Relaxed crystal structures

VGeSb (P4/nmm), relaxed in r2SCAN:
{"group": "P4/nmm", "origin": 2, "cell": {"a": 3.633, "c": 7.859}, "sites": [["V", "2c", 0.25, 0.25, 0.2437], ["Ge", "2a", 0.75, 0.25, 0], ["Sb", "2c", 0.25, 0.25, 0.6182]]}

PaGeSb (P4/nmm), relaxed in r2SCAN:
{"group": "P4/nmm", "origin": 2, "cell": {"a": 4.178, "c": 8.517}, "sites": [["Pa", "2c", 0.25, 0.25, 0.2589], ["Ge", "2a", 0.75, 0.25, 0], ["Sb", "2c", 0.25, 0.25, 0.6361]]}

PaGeSb (P4/nmm), relaxed in r2SCAN:
{"group": "P4/nmm", "origin": 2, "cell": {"a": 4.192, "c": 8.326}, "sites": [["Pa", "2c", 0.25, 0.25, 0.3011], ["Sb", "2a", 0.75, 0.25, 0], ["Ge", "2c", 0.25, 0.25, 0.6484]]}

NbGeSb (P4/nmm), relaxed in PBEsol:
{"group": "P4/nmm", "origin": 2, "cell": {"a": 3.698, "c": 8.193}, "sites": [["Nb", "2c", 0.25, 0.25, 0.2456], ["Ge", "2a", 0.75, 0.25, 0], ["Sb", "2c", 0.25, 0.25, 0.6135]]}
